Relaxed surfaces of ReW3Si8 (Cmmm)

Miller indices refer to the conventional cell with roughly a = 15.6 Å, b = 6.4 Å, c = 3.2 Å. A slab's termination, or an adsorbate's site, needn't be the most stable one. Unless it was free, the lattice is the bulk crystal's, which may come from another functional.

A (021) slab (4 Re, 32 Si and 12 W atoms), relaxed in r2SCAN:
48
Lattice="9.0063 0 0 4.4511 7.8295 0 0 0 21.5366" pbc="T T F"
Si 5.581 0.637 7.279
Si 5.643 3.323 7.323
Si 10.146 3.293 7.279
Si 3.321 4.561 7.294
Si 7.779 4.566 7.323
Si 7.852 7.197 7.294
Si 1.086 0.61 7.367
Si 12.39 7.186 7.367
W 7.873 1.948 7.495
W 3.352 1.959 7.482
W 10.097 5.883 7.482
Re 5.575 5.898 7.6
W 4.498 0 9.642
Si 2.245 1.312 9.621
Si 6.744 1.302 9.603
Si 4.482 2.607 9.607
Si 8.993 2.611 9.603
W 2.228 3.919 9.642
Si 4.465 5.221 9.644
Si 8.976 5.222 9.607
Si 6.712 6.529 9.644
Si 11.207 6.526 9.621
Re 8.997 0.016 9.71
W 6.734 3.906 9.663
Re 7.876 1.943 11.827
Si 5.622 0.646 11.916
Si 1.123 0.656 11.933
W 3.369 1.958 11.895
Si 5.607 3.259 11.892
Si 10.117 3.262 11.916
Si 3.342 4.566 11.93
Si 7.853 4.566 11.892
W 5.584 5.882 11.874
W 10.09 5.869 11.895
Si 7.836 7.181 11.93
Si 12.332 7.177 11.933
Re 6.743 3.89 13.937
W 9 0.01 14.041
W 2.221 3.904 14.055
W 8.966 7.829 14.055
Si 6.78 1.348 14.17
Si 4.466 2.591 14.243
Si 8.934 2.601 14.17
Si 4.539 5.222 14.214
Si 8.998 5.227 14.243
Si 6.675 6.464 14.214
Si 2.286 1.322 14.257
Si 11.178 6.495 14.257

A (021) slab with H added as an adsorbate (1 H, 4 Re, 32 Si and 12 W atoms), relaxed in r2SCAN with the first 24 atoms held:
49
Lattice="9.0063 0 0 4.4511 7.8295 0 0 0 21.5366" pbc="T T F"
Si 5.581 0.637 6.029
Si 10.146 3.293 6.029
Si 3.321 4.561 6.044
Si 7.852 7.197 6.044
Si 1.086 0.61 6.117
Si 5.643 3.323 6.073
Si 7.779 4.566 6.073
Si 12.39 7.186 6.117
W 7.873 1.948 6.245
W 3.352 1.959 6.232
W 10.097 5.883 6.232
Re 5.575 5.898 6.35
W 4.498 0 8.392
Si 2.245 1.312 8.371
Si 6.744 1.302 8.353
Si 4.482 2.607 8.357
Si 8.993 2.611 8.353
W 2.228 3.919 8.392
W 6.734 3.906 8.413
Si 4.465 5.221 8.394
Si 8.976 5.222 8.357
Si 6.712 6.529 8.394
Si 11.207 6.526 8.371
Re 8.997 0.016 8.46
W 3.36 1.956 10.636
Re 7.863 1.965 10.599
Si 5.591 3.258 10.639
Si 7.862 4.579 10.64
W 5.593 5.867 10.642
W 10.096 5.875 10.636
Si 5.621 0.647 10.671
Si 1.119 0.656 10.676
Si 10.116 3.262 10.671
Si 3.339 4.568 10.683
Si 7.835 7.184 10.683
Si 12.334 7.181 10.676
Re 6.744 3.888 12.735
W 4.51 0.003 12.812
W 9.002 0.007 12.79
W 11.225 3.91 12.812
Si 6.783 1.336 12.924
Si 8.943 2.593 12.924
Si 2.279 1.323 12.998
Si 4.467 2.594 12.982
Si 4.522 5.236 12.962
Si 8.994 5.228 12.982
Si 6.669 6.485 12.962
Si 11.181 6.501 12.998
H 6.744 3.883 14.428

A (021) slab with H added as an adsorbate (1 H, 4 Re, 32 Si and 12 W atoms), relaxed in r2SCAN with the first 24 atoms held:
49
Lattice="9.0063 0 0 4.4511 7.8295 0 0 0 21.5366" pbc="T T F"
Si 5.581 0.637 6.029
Si 10.146 3.293 6.029
Si 3.321 4.561 6.044
Si 7.852 7.197 6.044
Si 1.086 0.61 6.117
Si 5.643 3.323 6.073
Si 7.779 4.566 6.073
Si 12.39 7.186 6.117
W 7.873 1.948 6.245
W 3.352 1.959 6.232
W 10.097 5.883 6.232
Re 5.575 5.898 6.35
W 4.498 0 8.392
Si 2.245 1.312 8.371
Si 6.744 1.302 8.353
Si 4.482 2.607 8.357
Si 8.993 2.611 8.353
W 2.228 3.919 8.392
W 6.734 3.906 8.413
Si 4.465 5.221 8.394
Si 8.976 5.222 8.357
Si 6.712 6.529 8.394
Si 11.207 6.526 8.371
Re 8.997 0.016 8.46
Re 7.883 1.931 10.593
W 3.375 1.961 10.636
Si 5.609 3.261 10.639
Si 7.85 4.565 10.639
W 5.579 5.891 10.63
W 10.085 5.864 10.636
Si 5.623 0.647 10.669
Si 1.131 0.656 10.689
Si 10.116 3.261 10.669
Si 3.342 4.564 10.68
Si 7.838 7.18 10.68
Si 12.328 7.171 10.689
Re 6.741 3.894 12.687
W 2.223 3.9 12.809
W 8.968 7.825 12.809
W 8.998 0.013 12.859
Si 6.782 1.358 12.931
Si 8.924 2.605 12.931
Si 2.286 1.315 12.982
Si 4.469 2.587 12.991
Si 4.548 5.21 12.959
Si 8.999 5.223 12.992
Si 6.68 6.45 12.96
Si 11.185 6.492 12.982
H 13.449 7.827 14.604

A (021) slab with Cl added as an adsorbate (1 Cl, 4 Re, 32 Si and 12 W atoms), relaxed in r2SCAN with the first 24 atoms held:
49
Lattice="9.0063 0 0 4.4511 7.8295 0 0 0 21.5366" pbc="T T F"
Si 5.581 0.637 6.029
Si 10.146 3.293 6.029
Si 3.321 4.561 6.044
Si 7.852 7.197 6.044
Si 1.086 0.61 6.117
Si 5.643 3.323 6.073
Si 7.779 4.566 6.073
Si 12.39 7.186 6.117
W 7.873 1.948 6.245
W 3.352 1.959 6.232
W 10.097 5.883 6.232
Re 5.575 5.898 6.35
W 4.498 0 8.392
Si 2.245 1.312 8.371
Si 6.744 1.302 8.353
Si 4.482 2.607 8.357
Si 8.993 2.611 8.353
W 2.228 3.919 8.392
W 6.734 3.906 8.413
Si 4.465 5.221 8.394
Si 8.976 5.222 8.357
Si 6.712 6.529 8.394
Si 11.207 6.526 8.371
Re 8.997 0.016 8.46
Re 7.876 1.941 10.583
Si 5.607 3.261 10.637
Si 7.85 4.57 10.637
W 5.583 5.886 10.625
Si 5.616 0.645 10.652
Si 1.123 0.652 10.675
W 3.358 1.978 10.658
Si 10.121 3.267 10.683
Si 3.337 4.564 10.7
W 10.099 5.853 10.658
Si 7.84 7.184 10.667
Si 12.333 7.182 10.675
Re 6.74 3.891 12.686
W 4.515 0.003 12.791
W 9 0.012 12.794
Si 6.768 1.352 12.928
Si 8.906 2.604 12.896
Si 4.557 5.218 12.935
Si 2.305 1.269 12.972
Si 4.488 2.569 12.978
W 11.219 3.905 12.963
Si 8.969 5.257 12.975
Si 6.684 6.467 12.962
Si 11.159 6.552 12.974
Cl 2.224 3.909 15.345

A (021) slab with Cl added as an adsorbate (1 Cl, 4 Re, 32 Si and 12 W atoms), relaxed in r2SCAN with the first 24 atoms held:
49
Lattice="9.0063 0 0 4.4511 7.8295 0 0 0 21.5366" pbc="T T F"
Si 5.581 0.637 6.029
Si 10.146 3.293 6.029
Si 3.321 4.561 6.044
Si 7.852 7.197 6.044
Si 1.086 0.61 6.117
Si 5.643 3.323 6.073
Si 7.779 4.566 6.073
Si 12.39 7.186 6.117
W 7.873 1.948 6.245
W 3.352 1.959 6.232
W 10.097 5.883 6.232
Re 5.575 5.898 6.35
W 4.498 0 8.392
Si 2.245 1.312 8.371
Si 6.744 1.302 8.353
Si 4.482 2.607 8.357
Si 8.993 2.611 8.353
W 2.228 3.919 8.392
W 6.734 3.906 8.413
Si 4.465 5.221 8.394
Si 8.976 5.222 8.357
Si 6.712 6.529 8.394
Si 11.207 6.526 8.371
Re 8.997 0.016 8.46
W 3.365 1.959 10.642
Re 7.863 1.967 10.596
W 5.594 5.866 10.637
W 10.093 5.874 10.642
Si 5.621 0.648 10.665
Si 1.12 0.654 10.673
Si 5.603 3.264 10.651
Si 10.117 3.264 10.665
Si 3.34 4.568 10.678
Si 7.853 4.572 10.65
Si 7.837 7.184 10.678
Si 12.336 7.18 10.673
W 4.512 0.005 12.81
W 9.001 0.011 12.787
Re 6.746 3.89 12.752
W 11.223 3.91 12.81
Si 6.788 1.324 12.906
Si 8.954 2.584 12.906
Si 4.511 5.251 12.941
Si 6.665 6.504 12.941
Si 2.279 1.324 12.993
Si 4.456 2.591 12.976
Si 9.004 5.238 12.977
Si 11.182 6.504 12.993
Cl 6.767 3.861 15.219

A (021) slab (4 Re, 32 Si and 12 W atoms), relaxed in HSE06+D4 with the first 24 atoms held:
48
Lattice="9.0063 0 0 4.4511 7.8295 0 0 0 21.5366" pbc="T T F"
Si 5.581 0.637 6.029
Si 10.146 3.293 6.029
Si 3.321 4.561 6.044
Si 7.852 7.197 6.044
Si 1.086 0.61 6.117
Si 5.643 3.323 6.073
Si 7.779 4.566 6.073
Si 12.39 7.186 6.117
W 7.873 1.948 6.245
W 3.352 1.959 6.232
W 10.097 5.883 6.232
Re 5.575 5.898 6.35
W 4.498 0 8.392
Si 2.245 1.312 8.371
Si 6.744 1.302 8.353
Si 4.482 2.607 8.357
Si 8.993 2.611 8.353
W 2.228 3.919 8.392
W 6.734 3.906 8.413
Si 4.465 5.221 8.394
Si 8.976 5.222 8.357
Si 6.712 6.529 8.394
Si 11.207 6.526 8.371
Re 8.997 0.016 8.46
Re 7.88 1.937 10.547
Si 5.62 0.644 10.628
Si 1.127 0.655 10.646
W 3.37 1.959 10.616
Si 5.606 3.258 10.613
Si 10.12 3.262 10.628
Si 3.34 4.564 10.646
Si 7.854 4.567 10.613
W 5.583 5.885 10.593
W 10.089 5.868 10.616
Si 7.839 7.182 10.646
Si 12.331 7.174 10.646
Re 6.745 3.886 12.636
W 4.517 0 12.75
W 9.001 0.008 12.735
W 2.219 3.902 12.75
Si 2.283 1.316 12.947
Si 6.776 1.343 12.855
Si 4.469 2.593 12.93
Si 8.941 2.603 12.855
Si 4.538 5.214 12.899
Si 8.994 5.226 12.93
Si 6.681 6.461 12.899
Si 11.185 6.495 12.947

A (021) slab with H added as an adsorbate (1 H, 4 Re, 32 Si and 12 W atoms), relaxed in HSE06+D4 with the first 24 atoms held:
49
Lattice="9.0063 0 0 4.4511 7.8295 0 0 0 21.5366" pbc="T T F"
Si 5.581 0.637 6.029
Si 10.146 3.293 6.029
Si 3.321 4.561 6.044
Si 7.852 7.197 6.044
Si 1.086 0.61 6.117
Si 5.643 3.323 6.073
Si 7.779 4.566 6.073
Si 12.39 7.186 6.117
W 7.873 1.948 6.245
W 3.352 1.959 6.232
W 10.097 5.883 6.232
Re 5.575 5.898 6.35
W 4.498 0 8.392
Si 2.245 1.312 8.371
Si 6.744 1.302 8.353
Si 4.482 2.607 8.357
Si 8.993 2.611 8.353
W 2.228 3.919 8.392
W 6.734 3.906 8.413
Si 4.465 5.221 8.394
Si 8.976 5.222 8.357
Si 6.712 6.529 8.394
Si 11.207 6.526 8.371
Re 8.997 0.016 8.46
Si 5.617 0.646 10.637
Si 1.119 0.658 10.645
W 3.361 1.959 10.608
Re 7.866 1.959 10.572
Si 5.587 3.26 10.609
Si 10.119 3.266 10.637
Si 7.861 4.584 10.609
W 5.589 5.873 10.615
W 10.093 5.876 10.608
Si 12.332 7.181 10.645
Si 3.334 4.569 10.651
Si 7.837 7.189 10.651
W 9.002 0.006 12.747
Re 6.744 3.886 12.678
W 4.508 0.005 12.765
W 11.224 3.913 12.765
Si 2.28 1.327 12.943
Si 6.781 1.342 12.866
Si 4.469 2.598 12.925
Si 8.939 2.597 12.866
Si 4.522 5.235 12.904
Si 8.989 5.228 12.925
Si 6.67 6.485 12.905
Si 11.176 6.503 12.943
H 6.749 3.876 14.37

A (021) slab with Cl added as an adsorbate (1 Cl, 4 Re, 32 Si and 12 W atoms), relaxed in HSE06+D4 with the first 24 atoms held:
49
Lattice="9.0063 0 0 4.4511 7.8295 0 0 0 21.5366" pbc="T T F"
Si 5.581 0.637 6.029
Si 10.146 3.293 6.029
Si 3.321 4.561 6.044
Si 7.852 7.197 6.044
Si 1.086 0.61 6.117
Si 5.643 3.323 6.073
Si 7.779 4.566 6.073
Si 12.39 7.186 6.117
W 7.873 1.948 6.245
W 3.352 1.959 6.232
W 10.097 5.883 6.232
Re 5.575 5.898 6.35
W 4.498 0 8.392
Si 2.245 1.312 8.371
Si 6.744 1.302 8.353
Si 4.482 2.607 8.357
Si 8.993 2.611 8.353
W 2.228 3.919 8.392
W 6.734 3.906 8.413
Si 4.465 5.221 8.394
Si 8.976 5.222 8.357
Si 6.712 6.529 8.394
Si 11.207 6.526 8.371
Re 8.997 0.016 8.46
Si 5.613 0.644 10.617
Si 1.124 0.652 10.642
Re 7.879 1.934 10.553
W 3.358 1.98 10.626
Si 5.607 3.26 10.609
Si 10.12 3.267 10.644
Si 7.85 4.571 10.609
W 5.583 5.891 10.597
W 10.099 5.852 10.626
Si 7.843 7.186 10.634
Si 12.333 7.182 10.643
Si 3.337 4.565 10.665
Re 6.741 3.889 12.637
W 4.517 0.004 12.738
W 8.999 0.015 12.747
Si 8.908 2.606 12.835
Si 2.316 1.274 12.923
Si 6.767 1.355 12.864
Si 4.478 2.571 12.926
W 11.22 3.905 12.89
Si 4.562 5.214 12.878
Si 8.978 5.258 12.921
Si 6.686 6.465 12.902
Si 11.151 6.55 12.919
Cl 11.236 3.931 15.265
